Relaxed structures from a DFT study of these cases:
- an O vacancy with added F near the interface of amorphous Al2O3 on bixbyite In2O3(001)
- an O vacancy near the interface of amorphous Al2O3 on bixbyite In2O3(001)

They can include metastable forms and reference structures, such as a clean host or a free molecule. Learned potentials proposed many of the starting structures, and made any amorphous part.

A periodic cell (Al44FIn48O137, net moment 1 μB), relaxed in r2SCAN:
230
Lattice="10.1571 0 0 0 10.1571 0 0 0 26.5713" pbc="T T T"
O 6.477 4.029 0.122
O 1.964 4.519 0.255
O 3.879 9.481 0.336
In 2.676 7.771 0.927
In 0.207 9.835 1.045
In 7.872 2.7 1.095
In 0.084 4.974 1.053
In 7.597 7.761 1.118
In 5.289 0.584 1.232
In 2.703 2.795 1.235
In 5.341 5.434 1.25
O 9.304 1.246 2.071
O 1.195 6.44 2.125
O 6.309 9.108 2.112
O 4.196 4.044 2.259
O 4.002 6.799 2.317
O 9.068 8.663 2.448
O 1.716 9.166 2.386
O 3.665 1.341 2.543
O 8.742 4.144 2.458
O 6.791 6.348 2.504
O 6.503 1.753 2.611
O 1.377 3.638 2.689
In 7.821 0.126 3.308
In 2.653 5.256 3.308
In 9.949 2.677 3.649
In 0.472 7.765 3.628
In 5.512 7.784 3.638
In 4.923 2.668 3.765
In 2.657 0.136 3.962
In 7.804 5.241 4.029
O 1.308 1.67 4.776
O 6.447 3.702 4.812
O 9.103 6.817 4.79
O 3.995 8.725 4.75
O 6.777 9.212 4.846
O 8.719 1.278 4.859
O 1.728 6.349 4.873
O 3.663 4.135 4.97
O 6.321 6.476 5.204
O 1.237 9.104 5.193
O 4.074 1.348 5.29
O 9.201 4.029 5.258
In 2.586 2.689 6.13
In 0.127 0.483 6.203
In 7.758 2.699 6.223
In 5.248 4.962 6.178
In 0.141 5.59 6.207
In 2.663 7.776 6.197
In 7.752 7.795 6.196
In 5.214 9.968 6.208
O 6.319 1.368 7.203
O 1.315 4.07 7.205
O 4.061 6.359 7.228
O 9.172 9.118 7.179
O 8.706 6.343 7.542
O 3.633 9.175 7.54
O 1.716 1.295 7.553
O 9.103 1.736 7.631
O 6.681 4.123 7.568
O 1.296 6.856 7.628
O 6.4 8.746 7.62
F 3.963 3.593 7.76
In 7.755 0.152 8.408
In 2.573 5.348 8.485
In 0.495 2.7 8.76
In 5.653 2.655 8.845
In 4.863 7.792 8.763
In 9.924 7.793 8.775
In 2.675 0.166 9.091
In 7.754 5.249 9.093
O 6.408 6.822 9.848
O 4.035 1.755 9.905
O 9.11 3.666 9.86
O 1.327 8.759 9.891
O 8.719 9.211 9.947
O 6.829 1.248 9.984
O 1.709 4.133 9.981
O 3.625 6.4 9.981
O 1.264 1.367 10.344
O 6.381 4.058 10.326
O 9.184 6.434 10.332
O 4.086 9.169 10.318
In 2.685 2.682 11.349
In 7.809 2.709 11.31
In 0.131 4.886 11.313
In 5.25 5.611 11.299
In 2.682 7.843 11.322
In 7.724 7.794 11.297
In 0.123 10.002 11.312
In 5.189 0.528 11.352
O 4.14 4.036 12.17
O 1.23 6.438 12.345
O 6.279 9.129 12.252
O 9.193 1.373 12.393
O 6.803 6.365 12.62
O 6.426 1.816 12.65
O 1.358 3.651 12.749
O 8.758 4.125 12.653
O 4.028 6.881 12.694
O 9.095 8.772 12.653
O 1.678 9.203 12.676
O 3.626 1.304 12.843
In 7.676 0.131 13.446
In 2.729 5.276 13.382
In 0.398 7.742 13.813
In 4.925 2.743 13.868
In 10 2.736 13.935
In 5.513 7.75 13.949
In 7.872 5.317 14.166
In 2.565 0.069 14.297
O 3.81 4.249 14.813
O 8.915 6.992 14.888
O 6.977 8.969 14.905
O 4.156 9.04 15.016
O 1.069 1.418 15.094
O 6.72 3.575 15.095
O 8.685 1.129 15.213
O 5.801 1.243 15.213
O 2.133 6.295 15.245
O 9.344 4.174 15.348
O 6.098 6.149 15.266
O 1.108 8.909 15.456
Al 7.254 2.003 15.793
Al 8.003 8.084 15.966
Al 4.782 0.136 16.101
Al 10.139 0.18 16.105
O 3.348 1.167 16.277
Al 6.035 4.743 16.27
Al 3.059 4.938 16.285
O 1.605 3.877 16.427
Al 1.92 2.096 16.736
Al 0.061 4.784 16.733
Al 1.683 7.321 16.666
O 9.14 9.069 16.94
O 4.633 4.093 17.121
O 0.126 6.516 17.21
O 7.472 4.877 17.398
O 7.067 7.603 17.368
O 0.633 1.086 17.541
O 7.308 2.061 17.559
O 2.868 6.135 17.635
O 5.583 9.894 17.592
O 1.474 8.515 18.028
O 9.771 3.942 18.327
Al 8.008 3.471 18.419
Al 7.596 6.319 18.41
Al 9.877 8.131 18.369
O 2.457 2.778 18.475
Al 4.177 3.2 18.56
Al 5.861 8.297 18.584
Al 6.522 0.812 18.718
O 4.15 8.004 18.99
Al 0.763 0.704 19.277
O 5.021 1.816 19.38
Al 1.101 3.587 19.362
Al 3.382 6.232 19.392
O 6.209 6.591 19.403
Al 2.604 8.72 19.36
O 8.907 6.95 19.455
O 6.826 9.405 19.606
O 9.752 9.531 19.619
O 6.936 3.909 19.722
O 4.292 4.568 19.655
O 2.465 0.273 19.767
O 7.728 1.447 20.038
O 0.308 2.19 20.173
O 1.888 4.866 20.275
O 2.11 7.318 20.294
Al 5.947 5.311 20.597
Al 8.244 9.832 20.662
Al 3.94 1.017 20.77
Al 6.494 2.565 20.913
O 4.295 6.266 21.215
Al 8.572 6.782 21.257
Al 3.69 4.248 21.418
O 3.108 2.48 21.51
Al 9.268 2.268 21.561
Al 1.665 6.166 21.638
O 5.544 1.222 21.73
O 7.313 5.676 21.736
O 5.451 3.944 21.786
O 7.904 8.37 21.797
O 3.746 9.498 21.77
O 9.174 0.538 22.018
O 10.056 6.116 22.002
O 7.763 2.947 22.104
Al 3.995 7.723 22.192
O 0.155 3.39 22.503
O 2.51 4.679 22.71
Al 1.836 2.859 22.813
O 1.499 0.976 22.935
O 2.403 7.356 22.856
Al 6.939 4.236 23.08
Al 2.941 0.001 23.197
Al 6.948 8.297 23.336
Al 0.014 0.08 23.395
Al 9.957 4.953 23.4
Al 5.738 1.19 23.474
O 5.224 7.745 23.486
O 0.114 8.573 23.94
O 6.908 10.025 23.971
O 4.116 0.926 24.119
O 6.169 2.734 24.16
O 8.432 4.669 24.166
O 6.124 5.394 24.16
O 7.953 7.375 24.425
Al 1.759 7.711 24.532
O 1.671 3.146 24.595
O 0.855 5.873 24.558
O 2.496 9.36 24.651
O 9.502 1.06 24.775
Al 4.835 6.366 24.882
Al 2.334 4.869 25.133
O 4.116 4.595 25.306
Al 7.49 5.798 25.252
Al 7.933 0.358 25.363
O 3.14 6.819 25.435
Al 9.453 7.772 25.379
Al 0.478 2.255 25.567
Al 5.272 3.277 25.568
Al 3.232 0.482 25.744
O 6.025 6.739 26.279
O 0.88 8.072 26.309
O 8.615 9.15 26.29
O 4.223 2.02 26.43
O 1.599 1.176 26.523
O 6.947 1.178 26.503
O 9.596 3.233 26.544
O 8.794 6.342 26.529

A periodic cell (Al44FIn48O137, charge +1), relaxed in r2SCAN:
230
Lattice="10.1571 0 0 0 10.1571 0 0 0 26.5713" pbc="T T T"
O 6.47 4.014 0.141
O 1.966 4.528 0.265
O 3.872 9.48 0.347
In 2.675 7.767 0.921
In 0.077 4.978 1.037
In 0.205 9.83 1.039
In 7.872 2.694 1.094
In 7.587 7.757 1.111
In 5.287 0.582 1.231
In 2.698 2.792 1.228
In 5.327 5.428 1.238
O 9.303 1.238 2.079
O 1.186 6.432 2.132
O 6.303 9.103 2.118
O 4.19 4.043 2.267
O 3.994 6.795 2.324
O 1.708 9.16 2.395
O 8.744 4.138 2.464
O 6.781 6.341 2.507
O 9.06 8.657 2.454
O 3.661 1.338 2.551
O 6.5 1.744 2.622
O 1.381 3.624 2.699
In 7.817 0.118 3.303
In 2.644 5.25 3.298
In 9.947 2.67 3.643
In 0.468 7.761 3.623
In 5.51 7.776 3.632
In 4.917 2.663 3.76
In 2.654 0.128 3.959
In 7.8 5.235 4.022
O 1.302 1.661 4.78
O 6.442 3.694 4.813
O 9.101 6.809 4.791
O 3.997 8.716 4.753
O 6.776 9.203 4.848
O 8.715 1.272 4.86
O 1.728 6.342 4.874
O 3.659 4.127 4.974
O 6.318 6.468 5.207
O 1.238 9.096 5.198
O 4.071 1.339 5.293
O 9.196 4.024 5.262
In 2.583 2.681 6.124
In 0.124 0.477 6.199
In 7.756 2.69 6.218
In 5.247 4.949 6.174
In 0.141 5.585 6.202
In 2.662 7.766 6.194
In 7.75 7.787 6.193
In 5.214 9.958 6.204
O 6.32 1.36 7.196
O 1.316 4.064 7.197
O 4.061 6.349 7.221
O 9.169 9.112 7.171
O 8.705 6.338 7.538
O 3.631 9.165 7.536
O 1.717 1.29 7.55
O 9.105 1.73 7.627
O 6.682 4.117 7.563
O 1.294 6.846 7.623
O 6.397 8.74 7.616
F 3.969 3.585 7.748
In 7.755 0.146 8.405
In 2.574 5.341 8.479
In 5.657 2.649 8.842
In 0.497 2.694 8.758
In 4.862 7.786 8.762
In 9.924 7.788 8.772
In 2.677 0.161 9.089
In 7.754 5.246 9.092
O 9.11 3.662 9.849
O 6.408 6.819 9.839
O 4.036 1.751 9.89
O 1.33 8.756 9.878
O 8.722 9.205 9.936
O 6.831 1.246 9.973
O 1.709 4.127 9.967
O 3.623 6.399 9.968
O 1.267 1.361 10.335
O 6.381 4.056 10.315
O 9.186 6.428 10.321
O 4.088 9.167 10.308
In 2.687 2.679 11.347
In 7.809 2.707 11.308
In 0.132 4.881 11.312
In 5.252 5.608 11.299
In 2.683 7.842 11.32
In 7.727 7.791 11.298
In 0.127 9.997 11.313
In 5.188 0.527 11.353
O 4.137 4.036 12.156
O 6.284 9.129 12.239
O 1.233 6.437 12.329
O 9.192 1.371 12.378
O 6.422 1.817 12.637
O 8.756 4.124 12.642
O 6.806 6.36 12.608
O 9.101 8.768 12.642
O 1.353 3.649 12.732
O 4.032 6.878 12.681
O 1.684 9.202 12.664
O 3.627 1.302 12.827
In 7.676 0.129 13.445
In 2.727 5.275 13.379
In 0.404 7.737 13.815
In 4.925 2.737 13.872
In 9.999 2.733 13.935
In 5.513 7.744 13.949
In 7.87 5.311 14.165
In 2.564 0.068 14.297
O 3.8 4.238 14.801
O 8.915 6.989 14.873
O 6.982 8.958 14.892
O 4.161 9.041 14.999
O 1.068 1.417 15.082
O 6.716 3.571 15.088
O 8.685 1.13 15.199
O 5.808 1.233 15.197
O 2.134 6.298 15.234
O 9.343 4.173 15.337
O 6.094 6.138 15.252
O 1.108 8.912 15.444
Al 7.254 2.001 15.791
Al 8.008 8.079 15.962
Al 4.785 0.133 16.093
Al 10.141 0.179 16.102
O 3.349 1.166 16.254
Al 6.039 4.74 16.272
Al 3.059 4.929 16.281
O 1.601 3.874 16.413
Al 1.923 2.096 16.733
Al 0.057 4.777 16.73
Al 1.684 7.309 16.669
O 9.142 9.068 16.932
O 4.632 4.089 17.111
O 0.122 6.511 17.198
O 7.477 4.871 17.394
O 7.068 7.595 17.36
O 0.637 1.083 17.534
O 7.306 2.059 17.554
O 2.866 6.128 17.629
O 5.585 9.891 17.583
O 1.472 8.51 18.021
O 9.773 3.937 18.323
Al 8.01 3.464 18.422
Al 7.598 6.314 18.407
Al 9.876 8.133 18.367
O 2.458 2.78 18.467
Al 4.179 3.202 18.559
Al 5.864 8.293 18.579
Al 6.519 0.81 18.715
O 4.15 8 18.981
Al 0.764 0.705 19.275
O 5.02 1.814 19.376
Al 1.104 3.585 19.363
Al 3.391 6.234 19.388
O 6.211 6.59 19.399
Al 2.604 8.718 19.354
O 8.909 6.948 19.452
O 6.827 9.404 19.6
O 9.751 9.532 19.614
O 6.937 3.911 19.721
O 4.294 4.57 19.652
O 2.466 0.27 19.764
O 7.727 1.449 20.032
O 0.311 2.189 20.174
O 1.893 4.857 20.287
O 2.113 7.315 20.289
Al 5.948 5.313 20.598
Al 8.244 9.834 20.658
Al 3.941 1.017 20.769
Al 6.497 2.566 20.912
O 4.299 6.268 21.213
Al 8.573 6.783 21.255
Al 3.689 4.247 21.419
O 3.108 2.478 21.513
Al 9.273 2.27 21.564
Al 1.667 6.167 21.634
O 5.545 1.223 21.73
O 7.313 5.679 21.74
O 5.452 3.944 21.788
O 7.906 8.371 21.797
O 3.748 9.499 21.773
O 9.175 0.539 22.017
O 10.059 6.118 22.003
O 7.766 2.949 22.104
Al 3.997 7.724 22.191
O 0.16 3.389 22.512
O 2.517 4.678 22.726
Al 1.841 2.858 22.82
O 1.499 0.977 22.946
O 2.405 7.354 22.856
Al 6.94 4.237 23.077
Al 2.943 0.002 23.199
Al 6.948 8.297 23.332
Al 0.013 0.079 23.393
Al 9.959 4.956 23.399
Al 5.737 1.19 23.472
O 5.224 7.74 23.491
O 0.118 8.574 23.947
O 6.905 10.023 23.974
O 4.116 0.926 24.127
O 6.171 2.731 24.166
O 8.435 4.671 24.168
O 6.123 5.388 24.17
O 7.952 7.379 24.43
Al 1.76 7.71 24.526
O 1.676 3.144 24.608
O 0.853 5.878 24.568
O 2.499 9.356 24.655
O 9.499 1.054 24.781
Al 4.837 6.372 24.881
Al 2.336 4.867 25.134
Al 7.496 5.802 25.244
O 4.12 4.6 25.335
Al 7.929 0.353 25.363
O 3.14 6.822 25.442
Al 9.456 7.772 25.379
Al 0.475 2.25 25.565
Al 5.273 3.275 25.57
Al 3.231 0.477 25.744
O 6.027 6.741 26.287
O 0.877 8.077 26.323
O 8.613 9.147 26.298
O 4.222 2.017 26.438
O 1.595 1.173 26.534
O 6.949 1.167 26.515
O 8.793 6.34 26.534
O 9.598 3.226 26.554

A periodic cell (Al44FIn48O137, charge +1), relaxed in HSE06:
230
Lattice="10.1571 0 0 0 10.1571 0 0 0 26.5713" pbc="T T T"
O 6.421 3.981 0.193
O 1.948 4.502 0.267
O 3.862 9.498 0.367
In 2.677 7.782 0.931
In 0.074 4.972 1.049
In 7.862 2.691 1.106
In 7.594 7.763 1.125
In 0.202 9.838 1.06
In 5.286 0.586 1.239
In 2.701 2.794 1.247
In 5.337 5.434 1.264
O 9.297 1.241 2.097
O 1.18 6.426 2.142
O 6.305 9.104 2.125
O 4.178 4.059 2.288
O 3.994 6.801 2.329
O 1.702 9.164 2.408
O 8.742 4.138 2.474
O 6.784 6.352 2.519
O 9.059 8.666 2.47
O 3.66 1.345 2.566
O 6.489 1.737 2.635
O 1.382 3.623 2.714
In 7.812 0.125 3.314
In 2.637 5.252 3.309
In 0.467 7.761 3.629
In 5.511 7.786 3.64
In 9.947 2.674 3.653
In 4.913 2.671 3.77
In 2.653 0.134 3.969
In 7.802 5.239 4.031
O 1.302 1.665 4.793
O 6.441 3.702 4.819
O 9.102 6.811 4.8
O 3.998 8.724 4.759
O 8.718 1.28 4.866
O 1.727 6.35 4.88
O 6.774 9.206 4.855
O 3.663 4.127 4.992
O 6.32 6.474 5.211
O 1.24 9.102 5.201
O 4.071 1.344 5.301
O 9.193 4.032 5.268
In 2.583 2.684 6.133
In 0.124 0.483 6.205
In 7.756 2.696 6.222
In 5.249 4.96 6.178
In 0.138 5.59 6.207
In 2.661 7.775 6.197
In 7.749 7.793 6.199
In 5.213 9.965 6.21
O 6.325 1.365 7.2
O 1.317 4.072 7.202
O 4.056 6.353 7.225
O 9.165 9.12 7.172
O 8.704 6.347 7.543
O 3.632 9.168 7.54
O 1.715 1.298 7.558
O 9.107 1.736 7.627
O 6.678 4.12 7.565
O 1.289 6.851 7.623
O 6.394 8.749 7.618
F 3.97 3.59 7.765
In 7.756 0.153 8.405
In 2.567 5.354 8.481
In 0.495 2.702 8.762
In 5.663 2.653 8.847
In 4.859 7.794 8.764
In 9.922 7.795 8.773
In 2.676 0.167 9.094
In 7.754 5.251 9.095
O 6.403 6.82 9.838
O 4.043 1.752 9.897
O 9.111 3.669 9.853
O 1.327 8.764 9.879
O 8.724 9.208 9.929
O 6.835 1.258 9.97
O 1.703 4.138 9.965
O 3.62 6.412 9.965
O 1.271 1.369 10.334
O 6.384 4.063 10.312
O 9.185 6.433 10.319
O 4.082 9.175 10.308
In 2.69 2.689 11.344
In 7.807 2.715 11.31
In 0.132 4.889 11.313
In 5.25 5.613 11.297
In 2.683 7.848 11.322
In 7.723 7.796 11.291
In 0.126 10.006 11.306
In 5.19 0.531 11.351
O 4.133 4.047 12.153
O 6.292 9.14 12.228
O 1.234 6.44 12.344
O 9.188 1.376 12.376
O 6.42 1.818 12.633
O 8.759 4.129 12.637
O 6.803 6.366 12.599
O 9.099 8.779 12.624
O 1.353 3.656 12.726
O 4.032 6.88 12.677
O 1.681 9.209 12.655
O 3.627 1.311 12.823
In 7.678 0.131 13.44
In 2.732 5.278 13.385
In 0.389 7.755 13.799
In 4.923 2.731 13.87
In 10.005 2.733 13.926
In 5.519 7.743 13.942
In 7.872 5.311 14.159
In 2.565 0.065 14.291
O 3.804 4.231 14.798
O 8.914 6.988 14.852
O 6.989 8.95 14.876
O 4.173 9.054 14.974
O 1.061 1.409 15.071
O 6.718 3.57 15.088
O 8.679 1.125 15.195
O 5.807 1.241 15.202
O 6.109 6.134 15.243
O 2.153 6.28 15.248
O 9.344 4.165 15.324
O 1.105 8.905 15.425
Al 7.255 2 15.793
Al 8.006 8.069 15.951
Al 4.785 0.133 16.086
Al 10.145 0.169 16.091
O 3.342 1.155 16.234
Al 6.036 4.738 16.264
Al 3.056 4.917 16.282
O 1.598 3.859 16.41
Al 1.923 2.084 16.725
Al 0.052 4.761 16.722
Al 1.675 7.275 16.678
O 9.145 9.057 16.917
O 4.63 4.09 17.112
O 0.108 6.493 17.185
O 7.467 4.872 17.397
O 7.067 7.597 17.358
O 0.646 1.067 17.526
O 7.305 2.058 17.558
O 2.852 6.107 17.64
O 5.576 9.894 17.584
O 1.466 8.486 18.02
O 9.767 3.928 18.315
Al 8.002 3.468 18.42
Al 7.596 6.318 18.406
Al 9.867 8.136 18.36
O 2.459 2.772 18.461
Al 4.177 3.204 18.561
Al 5.86 8.294 18.579
Al 6.511 0.814 18.72
O 4.146 7.989 18.973
Al 0.765 0.702 19.269
Al 2.603 8.707 19.349
O 5.013 1.815 19.381
Al 1.103 3.582 19.352
Al 3.373 6.221 19.395
O 6.216 6.593 19.404
O 8.908 6.952 19.448
O 6.825 9.409 19.595
O 9.746 9.536 19.602
O 6.939 3.908 19.727
O 4.296 4.568 19.655
O 2.463 0.258 19.763
O 7.721 1.447 20.045
O 0.306 2.188 20.163
O 1.893 4.865 20.262
O 2.12 7.317 20.302
Al 5.947 5.314 20.599
Al 8.244 9.834 20.654
Al 3.932 1.018 20.775
Al 6.489 2.569 20.919
O 4.29 6.263 21.215
Al 8.571 6.784 21.253
Al 3.687 4.247 21.415
O 3.1 2.48 21.512
Al 9.26 2.265 21.553
Al 1.673 6.162 21.637
O 5.532 1.232 21.738
O 7.312 5.679 21.74
O 5.449 3.95 21.791
O 7.902 8.373 21.794
O 3.743 9.502 21.785
O 9.182 0.536 22.014
O 10.061 6.12 21.998
O 7.758 2.944 22.114
Al 3.991 7.721 22.192
O 0.147 3.389 22.496
O 2.497 4.675 22.701
Al 1.826 2.862 22.81
O 2.408 7.349 22.867
O 1.5 0.981 22.957
Al 6.943 4.244 23.082
Al 2.945 0.007 23.21
Al 6.942 8.311 23.331
Al 0.013 0.088 23.401
Al 9.971 4.958 23.392
Al 5.731 1.203 23.48
O 5.227 7.735 23.487
O 0.126 8.585 23.962
O 6.899 10.034 23.979
O 4.114 0.932 24.139
O 6.165 2.739 24.181
O 8.443 4.697 24.163
O 6.131 5.39 24.186
O 7.954 7.415 24.438
Al 1.768 7.711 24.536
O 1.647 3.157 24.597
O 0.865 5.88 24.566
O 2.504 9.36 24.665
O 9.493 1.06 24.787
Al 4.835 6.365 24.894
Al 2.322 4.862 25.145
Al 7.508 5.841 25.229
O 4.104 4.602 25.311
Al 7.926 0.357 25.37
Al 9.462 7.797 25.393
O 3.145 6.832 25.469
Al 0.466 2.26 25.575
Al 5.257 3.28 25.58
Al 3.223 0.486 25.755
O 6.032 6.727 26.299
O 0.88 8.09 26.338
O 8.617 9.161 26.316
O 4.207 2.021 26.45
O 1.584 1.184 26.544
O 6.95 1.16 26.532
O 8.795 6.357 26.536
O 9.582 3.227 26.567
